Relaxed structures from a DFT study of an ordered monolayer of the aminosilane C10H17NSi (O-H* + R-SiMe2(NMe2) → O-SiMe2R* + HNMe2, R = phenyl) on hydroxylated α-Al2O3(0001), with 15.3 bridging OH per nm²

They can include metastable forms, forms that only their symmetry keeps from distorting, and reference structures, such as a clean host or a free molecule. Many lattices were held, and may come from another functional. Learned potentials proposed many of the starting structures, and made any amorphous part.

A free molecule (10 C, 17 H, 1 N and 1 Si atoms), relaxed in rev-vdW-DF2:
29
pbc="F F F"
C 1.543 -1.366 -1.339
N 0.799 -0.147 -1.617
C 0.979 0.31 -2.984
Si -0.642 0.199 -0.704
C -2.044 -1.01 -1.051
C -1.216 1.938 -1.121
C -0.153 0.1 1.11
C -0.929 -0.573 2.07
C -0.551 -0.603 3.415
C 0.614 0.044 3.827
C 1.399 0.722 2.891
C 1.017 0.746 1.549
H 1.418 -1.661 -0.287
H 2.623 -1.211 -1.519
H 1.221 -2.217 -1.978
H 0.433 1.247 -3.158
H 2.049 0.503 -3.19
H 0.631 -0.434 -3.732
H -2.961 -0.761 -0.493
H -2.298 -0.989 -2.123
H -1.765 -2.045 -0.796
H -2.024 2.23 -0.432
H -1.61 2.019 -2.146
H -0.4 2.668 -1.005
H -1.842 -1.092 1.765
H -1.165 -1.138 4.143
H 0.912 0.023 4.878
H 2.314 1.229 3.208
H 1.647 1.267 0.82

A free molecule (10 C, 17 H, 1 N and 1 Si atoms), relaxed in rev-vdW-DF2:
29
pbc="F F F"
C -1.196 -1.652 1.757
N 0.005 -0.829 1.764
C 1.209 -1.648 1.76
Si 0.002 0.69 0.897
C 1.54 1.654 1.372
C -1.532 1.656 1.381
C -0.004 0.39 -0.969
C 1.196 0.214 -1.684
C 1.196 -0.102 -3.043
C -0.012 -0.252 -3.726
C -1.217 -0.086 -3.04
C -1.208 0.23 -1.68
H -1.268 -2.297 0.853
H -1.205 -2.318 2.639
H -2.1 -1.028 1.804
H 1.216 -2.316 2.641
H 2.11 -1.021 1.811
H 1.287 -2.291 0.855
H 1.505 2.656 0.914
H 2.476 1.179 1.042
H 1.592 1.781 2.464
H -1.499 2.656 0.921
H -1.575 1.785 2.474
H -2.471 1.181 1.061
H 2.157 0.331 -1.173
H 2.143 -0.228 -3.575
H -0.016 -0.497 -4.79
H -2.166 -0.199 -3.568
H -2.166 0.36 -1.166

A slab (21 Al, 16 C, 29 H, 36 O and 2 Si atoms), relaxed in rev-vdW-DF2 with the first 15 atoms held:
104
Lattice="2.6948 7.7793 0 -5.3896 6.2234 0 0 0 36" pbc="T T F"
Al -0.897 4.668 1
Al -5.389 6.224 1
Al -1.796 9.335 1
O -0.621 3.009 1.137
O -2.472 5.258 1.137
O 0.401 5.737 1.137
O -4.091 7.293 1.137
O -1.519 7.677 1.137
O 1.121 8.369 1.137
O -3.37 9.925 1.137
O -0.498 10.404 1.137
O -2.417 12.344 1.137
Al 0.899 2.594 2.002
Al -3.592 4.149 2.002
Al 0.001 7.261 2.002
Al -1.795 2.074 2.298
Al -2.697 6.742 2.3
Al -3.59 11.415 2.298
O -0.222 1.614 3.314
O -2.195 3.67 3.28
O 0.623 4.044 3.282
O -3.885 5.597 3.316
O -1.115 6.299 3.291
O 1.408 6.792 3.306
O -3.087 8.328 3.285
O -0.274 8.713 3.312
O -2.02 10.963 3.314
Al -0.896 4.672 4.146
Al -5.388 6.225 4.243
Al -1.793 9.328 4.19
Al -3.589 4.165 4.642
Al 0.002 7.276 4.643
Al -4.495 8.782 4.617
O -0.615 3.262 5.45
O -2.276 5.165 5.474
O 0.255 5.643 5.458
O -4.263 7.188 5.52
O -1.519 7.904 5.529
O -3.168 9.74 5.471
O -0.68 10.309 5.49
O 1.3 8.231 5.583
O -2.453 12.582 5.563
Al -3.553 11.298 6.263
Al -1.78 2.138 6.41
Al -2.689 6.754 6.448
Al -0.892 4.706 6.723
Al -1.745 9.335 6.842
Al 2.616 7.821 6.963
H 0.42 2.324 7.532
O 0.693 4.327 7.523
O -0.351 1.718 7.561
O -2.065 3.649 7.613
O -3.845 5.844 7.608
O -1.274 6.226 7.585
O -2.23 10.955 7.57
H -1.455 11.563 7.561
H -0.5 6.802 7.724
O -0.174 9.02 7.651
O -2.791 8.311 7.912
H 0.331 8.292 8.105
H 0.9 4.569 8.442
O 1.535 7.137 8.425
H -1.831 3.282 8.484
H -3.607 5.72 8.539
H -1.381 11.776 9.521
H 0.186 2.753 9.561
Si -2.823 8.181 9.588
H -2.098 5.674 9.692
H 0.012 9.535 9.697
H 0.276 1.05 9.881
H -0.155 4.96 9.879
Si 1.805 6.629 10.028
H -3.9 10.465 10.031
C -4.626 8.228 10.103
C -1.975 6.628 10.207
H -0.908 6.878 10.153
C 0.832 5.061 10.342
C -1.801 12.447 10.271
H -3.903 5.577 10.352
C -0.496 9.717 10.645
C -1.841 9.331 10.789
H 0.647 2.2 11.173
H -2.23 6.501 11.274
H -1.714 11.965 11.252
H 0.699 4.923 11.425
H -1.447 2.875 11.497
C 0.21 10.358 11.666
C 1.537 7.495 11.772
H -4.475 6.556 12.004
H -0.5 6.829 12.08
C -2.413 9.564 12.06
H -3.442 9.263 12.269
C -0.046 0.196 12.495
C 0.386 7.248 12.544
C -0.395 10.611 12.894
C -1.713 10.195 13.091
H -2.539 3.335 13.692
C -0.095 0.471 13.863
C 0.323 7.504 13.914
H -2.21 10.371 14.049
H -4.588 7.066 14.368
H -0.604 7.295 14.456
C 1.429 8.023 14.586
H 1.386 8.23 15.658

A slab (21 Al, 16 C, 29 H, 36 O and 2 Si atoms), relaxed in rev-vdW-DF2 with the first 15 atoms held:
104
Lattice="2.6948 7.7793 0 -5.3896 6.2234 0 0 0 36" pbc="T T F"
Al -0.897 4.668 1
Al -5.389 6.224 1
Al -1.796 9.335 1
O -0.621 3.009 1.137
O -2.472 5.258 1.137
O 0.401 5.737 1.137
O -4.091 7.293 1.137
O -1.519 7.677 1.137
O 1.121 8.369 1.137
O -3.37 9.925 1.137
O -0.498 10.404 1.137
O -2.417 12.344 1.137
Al 0.899 2.594 2.002
Al -3.592 4.149 2.002
Al 0.001 7.261 2.002
Al -1.794 2.08 2.298
Al 1.794 5.186 2.3
Al -2.693 6.742 2.298
O -0.224 1.626 3.313
O -2.186 3.681 3.306
O 0.608 4.04 3.315
O -3.866 5.601 3.315
O -1.122 6.283 3.313
O 1.405 6.775 3.282
O -3.092 8.336 3.281
O -0.276 8.714 3.284
O -2.013 10.968 3.291
Al -1.796 9.34 4.15
Al -0.895 4.668 4.247
Al -2.691 13.995 4.19
Al 0.9 2.601 4.642
Al -3.586 4.171 4.643
Al -0.007 7.231 4.612
O 0.223 5.636 5.505
O -4.27 7.192 5.492
O -1.507 7.936 5.46
O 1.318 8.184 5.473
O -3.171 9.825 5.469
O -0.648 10.321 5.467
O -2.431 12.568 5.524
O -0.656 3.243 5.556
O -2.277 5.119 5.586
Al 0.942 9.745 6.261
Al 1.777 5.185 6.412
Al -2.667 6.808 6.41
Al -1.793 9.395 6.738
Al -5.363 6.21 6.845
Al -0.97 4.708 6.992
H -0.439 6.996 7.548
O -0.203 9.038 7.541
O -0.431 1.608 7.561
H 0.333 2.231 7.59
O 0.661 4.226 7.564
O -3.758 5.859 7.585
O -1.218 6.397 7.583
O -2.932 8.31 7.643
O -2.195 10.94 7.587
H -1.459 11.582 7.594
O 1.603 6.744 7.908
H -3.261 5.277 8.209
O -1.917 4.073 8.513
H 0.909 4.269 8.502
H -2.613 7.962 8.496
H -0.016 9.304 8.458
H -4.394 6.619 9.636
Si 1.735 6.597 9.584
H -1.514 10.68 9.637
H 0.498 2.533 9.682
H -1.36 6.579 9.665
H -3.274 10.244 9.727
H -0.626 9.186 9.9
H -3.929 4.963 10.041
H -0.727 1.366 10.119
Si -1.859 3.456 10.089
C 1.586 4.839 10.228
C -4.707 5.723 10.17
C -0.72 10.225 10.227
C -0.359 2.368 10.339
H 0.521 4.598 10.316
C -1.008 7.058 10.584
C 0.372 7.286 10.756
H -4.745 5.951 11.24
H -1.045 10.124 11.267
H -3.417 11.093 11.262
H -0.015 2.381 11.383
H -3.006 7.272 11.367
C -1.944 7.442 11.55
C -1.948 4.341 11.846
C 0.76 7.836 11.997
H -1.407 11.941 12.056
H 0.192 4.496 12.184
H 1.813 8.019 12.218
C -3.166 4.403 12.554
C -0.797 4.574 12.626
C -1.531 8.015 12.75
C -0.166 8.192 12.978
H -2.265 8.305 13.506
C -3.242 4.735 13.909
H 0.185 8.628 13.918
C -0.854 4.897 13.983
H -1.525 12.549 14.398
H 0.077 5.076 14.53
C -2.081 4.995 14.635
H -2.132 5.252 15.696

A slab (21 Al, 16 C, 29 H, 36 O and 2 Si atoms), relaxed in rev-vdW-DF2 with the first 15 atoms held:
104
Lattice="2.6948 7.7793 0 -5.3896 6.2234 0 0 0 36" pbc="T T F"
Al -0.897 4.668 1
Al -5.389 6.224 1
Al -1.796 9.335 1
O -0.621 3.009 1.137
O -2.472 5.258 1.137
O 0.401 5.737 1.137
O -4.091 7.293 1.137
O -1.519 7.677 1.137
O 1.121 8.369 1.137
O -3.37 9.925 1.137
O -0.498 10.404 1.137
O -2.417 12.344 1.137
Al 0.899 2.594 2.002
Al -3.592 4.149 2.002
Al 0.001 7.261 2.002
Al -2.695 6.748 2.3
Al 0.896 9.85 2.298
Al -3.587 11.412 2.299
O -0.22 1.63 3.284
O -2.194 3.66 3.264
O 0.635 4.049 3.299
O -3.88 5.596 3.297
O -1.114 6.291 3.309
O 1.41 6.783 3.296
O -3.079 8.352 3.308
O -0.285 8.702 3.319
O -2.032 10.956 3.327
Al -0.893 4.646 4.144
Al 0 0.018 4.182
Al -1.787 9.338 4.262
Al 0.018 7.265 4.645
Al -4.48 8.841 4.633
Al -0.924 11.896 4.62
O -2.272 5.088 5.421
O -4.262 7.208 5.434
O -0.62 3.245 5.465
O 0.272 5.642 5.499
O -1.557 7.906 5.548
O 1.322 8.257 5.509
O -0.685 10.3 5.483
O -3.189 9.764 5.625
O -2.395 12.601 5.567
Al -2.671 6.63 6.211
Al 0.864 9.878 6.389
Al -3.535 11.435 6.486
Al -0.876 4.694 6.736
Al 0.003 0.088 6.818
Al -1.919 9.267 7.055
O -1.303 6.275 7.494
H -0.569 6.928 7.525
O -0.416 1.669 7.604
H 0.29 2.356 7.648
O -2.088 3.627 7.609
O 0.657 4.245 7.59
O -3.761 6.122 7.593
O -0.227 8.848 7.563
H -1.311 11.469 7.645
O -2.148 10.947 7.671
O 1.718 6.798 7.959
H -3.515 6.8 8.274
H -1.804 3.351 8.5
H 0.8 4.385 8.542
H 0.059 8.852 8.493
O -2.804 8.472 8.553
H -3.514 4.547 9.459
Si 2.057 6.634 9.606
H -0.408 6.781 9.674
H -0.239 10.022 9.687
H -0.199 1.903 9.795
H -1.889 5.866 9.867
H -3.577 10.39 9.91
H 0.196 4.944 10.035
C -4.221 5.099 10.078
H -3.928 6.155 10.096
Si -2.166 8.355 10.117
C 1.265 5.054 10.255
C -1.32 6.709 10.267
C -1.013 9.783 10.419
H -1.634 10.675 10.486
C -0.655 1.578 10.733
C 1.594 8.028 10.857
H -1.461 12.527 11.122
H 1.328 5.039 11.348
H -1.053 6.516 11.313
H -0.53 9.647 11.391
H -0.442 3.53 11.63
C -0.783 2.504 11.774
C -3.029 8.428 11.873
H -3.389 6.297 12.001
C 1.09 7.663 12.125
H 0.766 6.639 12.319
H -2.568 10.514 12.29
C -3.367 7.237 12.545
C -2.929 9.57 12.695
C -1.324 2.122 12.999
C 0.975 8.575 13.176
H -1.419 2.846 13.812
C -3.656 7.192 13.909
H 0.562 8.244 14.133
C -3.221 9.545 14.061
H -3.926 6.237 14.37
H -3.126 10.464 14.647
C -3.602 8.354 14.678
H -3.831 8.328 15.746

A slab (21 Al, 9 H and 36 O atoms), relaxed in rev-vdW-DF2 with the first 15 atoms held:
66
Lattice="2.6948 7.7793 0 -5.3896 6.2234 0 0 0 36" pbc="T T F"
Al -0.897 4.668 1
Al -5.389 6.224 1
Al -1.796 9.335 1
O -0.621 3.009 1.137
O -2.472 5.258 1.137
O 0.401 5.737 1.137
O -4.091 7.293 1.137
O -1.519 7.677 1.137
O 1.121 8.369 1.137
O -3.37 9.925 1.137
O -0.498 10.404 1.137
O -2.417 12.344 1.137
Al 0.899 2.594 2.002
Al -3.592 4.149 2.002
Al 0.001 7.261 2.002
Al -1.797 2.075 2.301
Al -2.694 6.743 2.301
Al -3.592 11.409 2.301
O -0.218 1.623 3.3
O -2.195 3.669 3.296
O 0.618 4.047 3.299
O -3.876 5.601 3.298
O -1.115 6.29 3.3
O 1.399 6.78 3.3
O -3.09 8.336 3.297
O -0.281 8.712 3.3
O -2.016 10.959 3.302
Al 0.001 0.001 4.176
Al -0.898 4.667 4.18
Al -1.794 9.334 4.189
Al 0 7.262 4.64
Al -4.488 8.818 4.639
Al -0.902 11.929 4.642
O -0.624 3.232 5.495
O -2.287 5.147 5.503
O 0.216 5.632 5.515
O -4.265 7.185 5.498
O -1.515 7.89 5.511
O 1.303 8.262 5.513
O -3.18 9.806 5.507
O -0.687 10.298 5.503
O -2.426 12.574 5.51
Al -1.797 2.089 6.443
Al -2.682 6.739 6.438
Al -3.588 11.401 6.424
Al -0.004 0.037 6.764
Al -0.927 4.657 6.78
Al -1.792 9.351 6.8
O -2.082 3.566 7.639
O 0.638 4.21 7.612
O -3.868 5.759 7.628
O -0.393 1.565 7.664
H 0.37 2.188 7.696
O -1.324 6.175 7.71
H -0.47 6.653 7.727
O 1.486 6.732 7.689
O -2.928 8.218 7.683
O -0.249 8.994 7.699
O -2.226 10.909 7.67
H -1.446 11.514 7.711
H 0.191 8.17 7.977
H -1.862 3.19 8.508
H 0.842 4.338 8.55
H -3.694 6.008 8.549
H 1.871 6.423 8.53
H -2.533 7.952 8.532

A slab (28 Al, 16 C, 32 H, 48 O and 2 Si atoms), relaxed in rev-vdW-DF2 with the first 20 atoms held:
126
Lattice="-8.9827 3.1117 0 -2.6948 -7.7793 0 0 0 36" pbc="T T F"
Al -3.592 -3.111 1
Al -8.084 -1.556 1
Al 0.001 0 1
Al -4.49 1.556 1
O -4.269 -7.189 1.137
O -8.76 -5.633 1.137
O -5.887 -5.154 1.137
O -3.316 -4.77 1.137
O -10.379 -3.598 1.137
O -7.807 -3.214 1.137
O -5.167 -2.522 1.137
O -2.294 -2.043 1.137
O -9.658 -0.966 1.137
O -6.785 -0.487 1.137
O -4.214 -0.102 1.137
O -8.705 1.453 1.137
Al -1.796 -5.186 2.002
Al -6.287 -3.63 2.002
Al -2.694 -0.518 2.002
Al -7.185 1.038 2.002
Al -4.489 -5.705 2.296
Al -8.984 -4.148 2.303
Al -5.392 -1.037 2.301
Al -9.877 0.521 2.303
O -2.913 -6.158 3.296
O -7.406 -4.595 3.292
O -4.89 -4.104 3.288
O -2.069 -3.731 3.29
O -9.375 -2.557 3.305
O -6.576 -2.175 3.306
O -3.808 -1.492 3.295
O -1.293 -0.998 3.3
O -8.301 0.068 3.322
O -5.793 0.55 3.295
O -2.974 0.933 3.29
O -7.476 2.483 3.304
Al -2.694 -7.776 4.194
Al -3.584 -3.115 4.158
Al -8.087 -1.558 4.209
Al -4.495 1.556 4.16
Al -6.289 -3.624 4.634
Al -10.771 -2.077 4.639
Al -2.695 -0.519 4.635
Al -7.198 1.035 4.659
O -8.571 -5.73 5.471
O -6.07 -5.265 5.467
O -3.322 -4.538 5.456
O -10.567 -3.711 5.494
O -7.786 -2.989 5.545
O -5 -2.609 5.505
O -2.466 -2.136 5.511
O -9.467 -1.091 5.522
O -6.968 -0.61 5.548
O -4.218 0.121 5.48
O -1.39 0.464 5.516
O -8.735 1.666 5.552
Al -4.481 -5.705 6.393
Al -8.984 -4.147 6.43
Al -5.378 -1.015 6.449
Al -9.879 0.487 6.474
Al -7.199 -6.193 6.735
Al -3.623 -3.083 6.727
Al -8.072 -1.554 6.845
Al -0.034 0.004 6.818
O -4.785 -4.223 7.549
O -5.661 -6.699 7.585
O -3.095 -6.195 7.642
O -10.122 -5.133 7.573
O -2.101 -3.553 7.59
O -5.673 0.482 7.58
H -2.321 -5.581 7.66
O -7.584 -4.679 7.675
H -6.796 -4.085 7.669
O -9.26 -2.666 7.676
O -4.013 -1.559 7.66
H -3.28 -0.897 7.678
O -8.511 -0.007 7.695
H -7.762 0.637 7.691
O -6.596 -1.952 7.92
O -1.095 -1.055 7.935
H -4.481 -4.468 8.439
H -5.507 -6.445 8.509
H -9.913 -5.007 8.51
H -2.03 -3.34 8.536
H -5.442 0.271 8.499
H -8.965 -2.93 8.567
Si -6.262 -2.034 9.554
Si -1.016 -0.967 9.601
H -9.807 -0.938 9.687
H -3.914 -6.292 9.816
H -5.634 -4.438 9.944
H -4.14 -3.405 9.873
H -4.397 -0.416 9.874
H -7.684 1.236 9.909
H -10.393 -4.763 10.215
H -7.957 -4.46 10.169
C -5.195 -3.455 10.174
C -4.391 -7.141 10.327
C -5.397 -0.526 10.318
H -5.925 0.44 10.299
H -2.791 0.757 10.316
C -8.261 2.074 10.321
C -1.51 -3.725 10.476
C -1.831 -2.36 10.612
C -7.674 -2.401 10.793
C -8.098 -3.733 10.979
H -10.727 -2.625 11.21
H -5.214 -3.371 11.271
H -4.088 -7.086 11.387
C -2.004 -4.687 11.36
H -5.237 -0.776 11.379
H -8.372 1.908 11.407
C -2.587 -2 11.747
H -7.556 -0.476 11.788
C -7.847 -1.524 11.883
H -2.84 -0.953 11.925
C -8.605 -4.177 12.204
H -8.891 -5.225 12.324
C -2.759 -4.303 12.465
C -3.026 -2.949 12.672
C -8.355 -1.958 13.108
H -3.124 -5.053 13.172
C -8.716 -3.295 13.28
H -3.602 -2.63 13.545
H -8.468 -1.249 13.931
H -9.088 -3.648 14.245

A slab (28 Al, 16 C, 32 H, 48 O and 2 Si atoms), relaxed in rev-vdW-DF2 with the first 20 atoms held:
126
Lattice="-8.9827 3.1117 0 -2.6948 -7.7793 0 0 0 36" pbc="T T F"
Al -3.592 -3.111 1
Al -8.084 -1.556 1
Al 0.001 0 1
Al -4.49 1.556 1
O -4.269 -7.189 1.137
O -8.76 -5.633 1.137
O -5.887 -5.154 1.137
O -3.316 -4.77 1.137
O -10.379 -3.598 1.137
O -7.807 -3.214 1.137
O -5.167 -2.522 1.137
O -2.294 -2.043 1.137
O -9.658 -0.966 1.137
O -6.785 -0.487 1.137
O -4.214 -0.102 1.137
O -8.705 1.453 1.137
Al -1.796 -5.186 2.002
Al -6.287 -3.63 2.002
Al -2.694 -0.518 2.002
Al -7.185 1.038 2.002
Al -4.489 -5.704 2.296
Al -8.985 -4.149 2.302
Al -5.391 -1.037 2.299
Al -9.878 0.521 2.303
O -2.917 -6.156 3.304
O -7.404 -4.595 3.289
O -4.885 -4.102 3.291
O -2.071 -3.733 3.294
O -9.377 -2.56 3.3
O -6.572 -2.175 3.304
O -3.809 -1.49 3.296
O -1.292 -0.995 3.302
O -8.303 0.066 3.323
O -5.794 0.551 3.289
O -2.971 0.935 3.289
O -7.479 2.483 3.307
Al -2.696 -7.777 4.207
Al -3.583 -3.11 4.165
Al -8.086 -1.565 4.203
Al -4.494 1.556 4.154
Al -6.285 -3.623 4.634
Al -10.781 -2.086 4.636
Al -2.693 -0.509 4.636
Al -7.196 1.034 4.655
O -8.569 -5.733 5.46
O -6.055 -5.256 5.468
O -3.316 -4.528 5.483
O -10.571 -3.712 5.498
O -7.788 -2.985 5.529
O -5 -2.614 5.518
O -2.459 -2.133 5.5
O -9.471 -1.108 5.512
O -6.967 -0.607 5.545
O -4.222 0.129 5.465
O -1.387 0.464 5.535
O -8.742 1.667 5.554
Al -4.475 -5.692 6.415
Al -8.985 -4.147 6.415
Al -5.378 -1.008 6.448
Al -9.872 0.457 6.419
Al -7.194 -6.185 6.721
Al -3.622 -3.064 6.747
Al -8.068 -1.558 6.841
Al -0.034 0.001 6.854
O -5.654 -6.685 7.559
O -10.103 -5.148 7.557
O -7.584 -4.665 7.626
O -4.763 -4.199 7.634
O -2.088 -3.492 7.613
O -3.988 -1.512 7.616
H -3.259 -0.846 7.638
O -5.647 0.485 7.597
O -3.08 -6.175 7.657
H -2.296 -5.576 7.678
H -6.812 -4.053 7.658
O -9.255 -2.668 7.681
O -8.525 0.003 7.657
H -7.787 0.657 7.684
O -6.597 -1.96 7.906
O -1.042 -0.984 8.075
H -5.513 -6.482 8.496
H -9.869 -5.05 8.492
H -4.379 -4.474 8.486
H -1.989 -3.123 8.507
H -8.919 -2.987 8.543
H -5.373 0.246 8.497
Si -6.436 -1.953 9.58
H -9.981 -0.812 9.684
Si -0.91 -0.718 9.712
H -4.354 -6.134 9.788
H -6.549 -4.996 9.818
H -10.6 -3.883 9.933
H -4 -1.566 10.007
H -4.325 -3.307 10.056
H -7.87 0.05 10.1
H -6.165 0.526 10.054
H -3.061 0.564 10.204
H -7.384 2.202 10.242
C -4.671 -7.05 10.312
C -4.744 -2.318 10.29
C -6.854 -0.282 10.344
C -10.898 -4.855 10.359
C -7.133 -4.574 10.636
C -1.472 -3.529 10.59
C -7.46 -3.202 10.61
C -1.462 -2.149 10.86
H -2.063 -5.504 11.214
H -4.493 -6.843 11.379
H -11.006 -4.715 11.448
H -4.876 -2.29 11.386
H -6.763 -0.364 11.44
C -2.043 -4.447 11.477
C -7.511 -5.403 11.692
C -8.199 -2.715 11.705
H -4.525 1.323 11.694
H -8.461 -1.659 11.759
C -1.938 -1.765 12.136
H -1.926 -0.715 12.432
C -2.546 -4.031 12.707
C -8.25 -4.89 12.762
C -8.6 -3.541 12.759
C -2.452 -2.682 13.051
H -2.991 -4.753 13.398
H -8.545 -5.54 13.59
H -9.18 -3.118 13.585
H -2.808 -2.334 14.025

A slab (28 Al, 16 C, 32 H, 48 O and 2 Si atoms), relaxed in rev-vdW-DF2 with the first 20 atoms held:
126
Lattice="-8.9827 3.1117 0 -2.6948 -7.7793 0 0 0 36" pbc="T T F"
Al -3.592 -3.111 1
Al -8.084 -1.556 1
Al 0.001 0 1
Al -4.49 1.556 1
O -4.269 -7.189 1.137
O -8.76 -5.633 1.137
O -5.887 -5.154 1.137
O -3.316 -4.77 1.137
O -10.379 -3.598 1.137
O -7.807 -3.214 1.137
O -5.167 -2.522 1.137
O -2.294 -2.043 1.137
O -9.658 -0.966 1.137
O -6.785 -0.487 1.137
O -4.214 -0.102 1.137
O -8.705 1.453 1.137
Al -1.796 -5.186 2.002
Al -6.287 -3.63 2.002
Al -2.694 -0.518 2.002
Al -7.185 1.038 2.002
Al -4.491 -5.704 2.297
Al -8.984 -4.15 2.302
Al -5.39 -1.036 2.299
Al -9.878 0.521 2.302
O -2.918 -6.159 3.306
O -7.405 -4.595 3.29
O -4.886 -4.102 3.289
O -2.072 -3.733 3.292
O -9.378 -2.561 3.297
O -6.571 -2.174 3.302
O -3.808 -1.488 3.292
O -1.291 -0.994 3.304
O -8.303 0.066 3.325
O -5.792 0.55 3.292
O -2.971 0.935 3.293
O -7.479 2.481 3.308
Al -3.587 -3.106 4.16
Al -8.082 -1.569 4.2
Al 0.001 0 4.21
Al -4.496 1.558 4.168
Al -6.286 -3.623 4.637
Al -10.783 -2.095 4.628
Al -2.693 -0.502 4.634
Al -7.189 1.035 4.657
O -8.565 -5.743 5.469
O -6.057 -5.257 5.466
O -3.313 -4.522 5.474
O -10.564 -3.718 5.495
O -7.787 -2.982 5.526
O -4.998 -2.609 5.511
O -2.463 -2.127 5.495
O -9.47 -1.119 5.497
O -4.215 0.12 5.477
O -6.969 -0.602 5.551
O -1.39 0.468 5.552
O -8.748 1.673 5.556
Al -4.476 -5.667 6.422
Al -8.973 -4.156 6.418
Al -9.875 0.438 6.361
Al -5.376 -1.009 6.458
Al -7.159 -6.201 6.749
Al -3.626 -3.086 6.743
Al -8.07 -1.546 6.845
Al -2.723 -7.753 6.859
O -5.622 -6.551 7.639
O -3.052 -6.137 7.635
O -10.116 -5.156 7.568
O -7.585 -4.665 7.615
O -4.786 -4.175 7.607
O -2.073 -3.465 7.592
O -4.003 -1.555 7.635
O -8.552 0.038 7.641
O -5.619 0.478 7.613
H -2.264 -5.545 7.654
H -6.806 -4.064 7.658
O -9.251 -2.665 7.679
H -3.175 -1.042 7.689
H -7.81 0.69 7.669
O -6.603 -1.936 7.903
H -2.458 0.428 7.954
O -1.14 -0.837 8.139
H -9.879 -5.044 8.502
H -4.527 -4.526 8.476
H -1.95 -3.152 8.504
H -8.916 -2.975 8.545
H -5.332 0.254 8.513
Si -6.45 -1.929 9.581
H -9.929 -0.671 9.722
H -4.336 -6.02 9.817
H -6.577 -4.995 9.793
Si -0.928 -0.596 9.793
H -10.556 -3.844 9.936
H -4.286 -3.222 9.987
H -4.045 -1.47 10.074
H -7.884 0.084 10.079
H -6.175 0.543 10.052
H -3.033 0.732 10.234
H -7.398 2.223 10.247
C -4.756 -2.277 10.288
C -6.875 -0.257 10.336
C -4.648 -6.911 10.378
C -10.88 -4.802 10.374
C -7.151 -4.561 10.613
C -1.459 -3.414 10.617
C -7.473 -3.187 10.596
C -1.492 -2.039 10.908
H -2.02 -5.412 11.194
H -4.468 -6.705 11.444
H -4.901 -2.327 11.382
H -6.8 -0.335 11.433
H -10.957 -4.649 11.464
C -2.029 -4.36 11.475
C -7.526 -5.385 11.675
C -8.204 -2.698 11.696
H -4.544 1.34 11.674
H -8.463 -1.642 11.752
C -2.017 -1.682 12.17
H -2.053 -0.633 12.471
C -2.571 -3.973 12.697
C -8.252 -4.87 12.752
C -8.599 -3.522 12.754
C -2.529 -2.627 13.059
H -3.015 -4.716 13.365
H -8.541 -5.52 13.582
H -9.171 -3.097 13.583
H -2.924 -2.303 14.026
